Relaxed surfaces of LaNi4As2 (P42/mnm)

Miller indices refer to the conventional cell with roughly a = 7.4 Å, c = 3.8 Å. A slab's termination, or an adsorbate's site, needn't be the most stable one. Unless it was free, the lattice is the bulk crystal's, which may come from another functional.

A (211) slab (20 As, 10 La and 40 Ni atoms, net moment 6.6 μB), relaxed in r2SCAN:
70
Lattice="8.3401 0 0 -3.3643 10.0163 0 0 0 27.1999" pbc="T T F"
As 4.449 1.526 8.031
As 0.11 1.379 8.08
La -0.949 9.438 8.349
Ni 2.2 9.467 8.316
La 5.027 4.428 8.359
Ni 3.508 7.293 8.481
Ni 2.208 2.53 8.614
As 1.223 7.35 8.568
Ni 1.778 5.116 8.8
Ni -0.103 3.569 8.893
Ni -0.6 6.028 9.103
As 5.699 7.261 9.308
Ni 6.446 1.57 9.362
Ni 4.379 9.439 9.486
Ni 4.067 1.797 10.369
As 2.836 3.854 10.449
Ni 1.958 9.61 10.623
As 6.737 3.567 10.675
Ni 0.522 4.884 10.966
La 3.223 6.776 11.042
Ni 0.189 7.514 10.984
La 0.844 1.735 11.08
Ni -1.93 5.878 11.164
Ni -2.264 8.439 11.355
As -0.265 9.814 11.423
Ni 4.708 3.85 11.863
As 4.025 9.565 11.894
Ni 6.038 1.588 11.966
Ni 2.301 4.067 12.784
Ni 3.573 1.76 12.883
As 0.992 6.112 12.91
As 5.113 5.812 13.191
Ni -1.146 7.16 13.252
Ni -1.549 9.745 13.496
La -0.876 3.937 13.6
La 1.611 8.945 13.6
Ni 4.772 8.145 13.704
Ni 7.734 0.714 13.948
As 1.474 2.062 14.009
As 5.595 1.762 14.29
Ni 3.014 6.114 14.317
Ni 4.286 3.808 14.416
Ni 0.549 6.286 15.234
Ni 1.879 4.024 15.337
As -0.803 8.326 15.306
As 3.488 8.076 15.777
Ni -2.853 9.451 15.845
Ni 0.177 1.996 16.036
La 5.744 6.139 16.12
Ni 6.398 0.36 16.216
La 3.364 1.098 16.158
Ni 6.065 2.99 16.234
As -0.15 4.307 16.525
Ni 1.264 8.281 16.577
As 3.751 4.02 16.751
Ni 2.52 6.077 16.831
Ni -1.156 8.451 17.714
Ni 0.141 6.304 17.838
As 0.888 0.613 17.892
Ni 7.188 1.846 18.097
Ni 6.69 4.305 18.307
Ni 4.809 2.758 18.4
As 5.364 0.525 18.632
Ni 4.379 5.344 18.586
Ni 3.079 0.581 18.719
La 1.56 3.446 18.841
Ni 1.023 8.423 18.884
La 4.172 8.452 18.851
As -1.862 6.495 19.12
As 2.138 6.348 19.169

A (221) slab (20 As, 10 La and 40 Ni atoms, net moment 7.3 μB), relaxed in r2SCAN with the first 26 atoms held:
70
Lattice="10.5382 0 0 5.2691 9.1586 0 0 0 26.1616" pbc="T T F"
Ni 2.969 2.262 11.115
Ni 7.569 2.262 11.115
La 5.269 4.595 11.052
As 8.213 4.595 11.052
As 12.864 4.595 11.052
Ni 9.145 8.982 11.326
Ni 11.932 8.982 11.326
As 5.269 1.726 11.877
La 10.538 6.127 12.13
As 10.538 1.37 12.383
Ni 9.145 3.272 12.934
Ni 11.932 3.272 12.934
Ni 2.3 0.834 13.145
Ni 8.238 0.834 13.145
La 5.269 7.659 13.207
As 8.213 7.659 13.207
As 12.864 7.659 13.207
Ni 7.569 5.325 13.27
Ni 13.507 5.325 13.27
Ni 3.876 2.887 13.481
Ni 6.663 2.887 13.481
As 5.269 4.789 14.032
La 5.269 0.032 14.285
As 10.538 4.434 14.537
Ni 9.145 6.336 15.089
Ni 11.932 6.336 15.089
La 5.269 8.83 7.798
As 5.269 4.577 7.919
As 2.291 1.461 8.843
La 5.269 1.536 8.753
As 8.247 1.461 8.843
Ni 3.901 6.273 8.874
Ni 6.637 6.273 8.874
Ni 3.211 3.839 9.014
Ni 7.327 3.839 9.014
Ni 8.156 8.317 9.156
Ni 12.921 8.317 9.156
Ni 9.036 6.013 9.39
Ni 12.041 6.013 9.39
As 10.538 7.768 9.404
La 10.538 3.155 9.761
As 5.269 7.544 10.303
Ni 1.384 0.266 10.783
Ni 9.154 0.266 10.783
Ni 7.51 6.949 11.111
Ni 13.567 6.949 11.111
As 2.98 1.672 15.285
As 7.559 1.672 15.285
Ni 8.285 3.955 15.255
Ni 12.792 3.955 15.255
Ni 7.447 8.416 15.284
Ni 13.629 8.416 15.284
La 10.538 1.525 15.362
Ni 3.891 5.941 15.604
Ni 6.647 5.941 15.604
As 5.269 7.63 16.426
La 5.269 3.126 16.736
Ni 3.787 0.243 16.952
Ni 6.751 0.243 16.952
As 10.538 7.598 17.003
Ni 8.202 7.072 17.186
Ni 12.875 7.072 17.186
Ni 2.043 2.362 17.314
Ni 8.495 2.362 17.314
As 2.877 4.76 17.41
As 7.661 4.76 17.41
Ni 6.649 9.134 17.492
Ni 14.427 9.134 17.492
La 10.538 4.662 17.794
As 10.538 1.65 18.458

A (100) slab (8 As, 4 La and 16 Ni atoms, net moment 1.5 μB), relaxed in r2SCAN:
28
Lattice="3.7456 0 0 0 7.4517 0 0 0 30.1062" pbc="T T F"
As 1.873 5.123 7.822
Ni 0 4.351 8.791
La 0 7.425 9.148
Ni 1.873 2.877 9.154
Ni 1.873 5.134 10.216
Ni 0 3.043 10.77
As 1.873 1.564 11.049
As 0 5.518 11.576
Ni 1.873 6.895 12.097
Ni 0 1.13 12.552
La 1.873 3.74 13.156
Ni 0 6.364 13.869
Ni 1.873 0.647 14.348
As 0 2.08 14.823
As 1.873 5.806 15.284
Ni 0 4.373 15.758
Ni 1.873 2.638 16.237
La 0 0.014 16.95
Ni 1.873 4.856 17.554
Ni 0 3.17 18.009
As 1.873 1.792 18.531
As 0 5.29 19.057
Ni 1.873 6.769 19.336
Ni 0 1.408 19.89
La 1.873 3.699 20.959
Ni 0 6.602 20.952
Ni 1.873 0.625 21.315
As 0 1.398 22.285

A (201) slab (16 As, 8 La and 32 Ni atoms, net moment 3 μB), relaxed in r2SCAN:
56
Lattice="7.4517 0 0 0 10.5662 0 0 0 25.9473" pbc="T T F"
As 5.224 4.074 8.243
La 3.867 6.758 8.208
Ni 4.74 1.778 8.421
As 1.932 9.231 8.43
Ni 4.231 9.783 8.38
Ni 2.609 0.891 9.121
Ni 3.136 3.392 9.164
La 0.179 2.628 9.31
As 6.077 0.075 9.37
Ni 6.769 5.677 9.391
Ni 6.309 8.331 9.408
As 1.696 5.249 9.604
Ni 1.176 7.531 10.053
Ni 0.688 10.015 10.255
Ni 4.851 4.411 10.638
Ni 4.275 1.835 10.726
As 5.298 6.77 10.833
La 3.761 9.357 10.999
As 1.945 1.222 11.303
Ni 2.532 3.567 11.509
Ni 3.067 6.092 11.466
Ni 6.325 0.432 11.775
Ni 6.846 8.452 11.861
As 5.887 2.779 12.089
La 0.06 5.283 12.205
As 1.689 7.797 12.429
Ni 1.113 10.124 12.827
Ni 0.597 2.209 12.881
Ni 4.323 4.457 13.066
Ni 4.839 7.108 13.12
As 5.415 9.436 13.519
La 3.786 1.384 13.742
As 2.162 3.887 13.858
Ni 3.12 8.781 14.087
Ni 2.599 6.234 14.173
Ni 6.258 3.1 14.438
Ni 6.793 0.574 14.481
As 5.67 5.445 14.644
La 0.035 7.876 14.948
As 1.572 10.463 15.114
Ni 0.549 4.831 15.222
Ni 1.125 2.256 15.309
Ni 4.414 7.218 15.693
Ni 4.902 9.702 15.894
As 5.422 1.418 16.343
Ni 2.583 8.902 16.539
Ni 3.043 0.989 16.556
La 3.905 4.039 16.638
As 2.352 6.591 16.577
Ni 6.861 3.274 16.784
Ni 6.334 5.775 16.826
Ni 1.015 4.889 17.526
As 5.658 8.002 17.517
Ni 0.505 7.45 17.567
As 1.498 2.593 17.704
La 0.141 10.475 17.739
